Relaxed crystal structures

SrMg2Pd2 (I4/mmm), relaxed in r2SCAN:
{"group": "I4/mmm", "cell": {"a": 4.31, "c": 11.889}, "sites": [["Sr", "2a", 0, 0, 0], ["Mg", "4d", 0, 0.5, 0.25], ["Pd", "4e", 0, 0, 0.3865]]}

Ba2SrPd2 (R-3), relaxed in r2SCAN:
{"group": "R-3", "cell": {"a": 9.804, "c": 18.545}, "sites": [["Sr", "3a", 0, 0, 0], ["Sr", "6c", 0, 0, 0.1996], ["Ba", "18f", 0.0837, 0.396, 0.0736], ["Pd", "18f", 0.9298, 0.6928, 0.1034]]}

Pd2In2Ga (P-3m1), relaxed in r2SCAN:
{"group": "P-3m1", "cell": {"a": 4.371, "c": 5.611}, "sites": [["Ga", "1a", 0, 0, 0], ["In", "2d", "1/3", "2/3", 0.6433], ["Pd", "2d", "1/3", "2/3", 0.1408]]}

Sr2Pd2Al (Immm), relaxed in r2SCAN:
{"group": "Immm", "cell": {"a": 4.245, "b": 5.967, "c": 9.746}, "sites": [["Al", "2a", 0, 0, 0], ["Pd", "4h", 0, 0.2626, 0.5], ["Sr", "4j", 0.5, 0, 0.3076]]}

SrPd2Al2 (I4/mmm), relaxed in r2SCAN:
{"group": "I4/mmm", "cell": {"a": 4.524, "c": 10.052}, "sites": [["Sr", "2a", 0, 0, 0], ["Pd", "4d", 0, 0.5, 0.25], ["Al", "4e", 0, 0, 0.358]]}

BaPd2Al2 (I4/mmm), relaxed in r2SCAN:
{"group": "I4/mmm", "cell": {"a": 4.519, "c": 11.1}, "sites": [["Ba", "2a", 0, 0, 0], ["Pd", "4d", 0, 0.5, 0.25], ["Al", "4e", 0, 0, 0.346]]}

SrPd2Al2 (P4/nmm), relaxed in r2SCAN:
{"group": "P4/nmm", "origin": 2, "cell": {"a": 4.46, "c": 10.076}, "sites": [["Sr", "2c", 0.25, 0.25, 0.244], ["Pd", "2a", 0.75, 0.25, 0], ["Pd", "2c", 0.25, 0.25, 0.6274], ["Al", "2b", 0.75, 0.25, 0.5], ["Al", "2c", 0.25, 0.25, 0.8825]]}

SrPd2Al2 (I4/mmm), relaxed in PBEsol:
{"group": "I4/mmm", "cell": {"a": 4.475, "c": 10.028}, "sites": [["Sr", "2a", 0, 0, 0], ["Pd", "4d", 0, 0.5, 0.25], ["Al", "4e", 0, 0, 0.3606]]}

BaPd2Al2 (P4/nmm), relaxed in r2SCAN:
{"group": "P4/nmm", "origin": 2, "cell": {"a": 4.492, "c": 10.677}, "sites": [["Ba", "2c", 0.25, 0.25, 0.246], ["Pd", "2a", 0.75, 0.25, 0], ["Pd", "2c", 0.25, 0.25, 0.6232], ["Al", "2b", 0.75, 0.25, 0.5], ["Al", "2c", 0.25, 0.25, 0.8911]]}
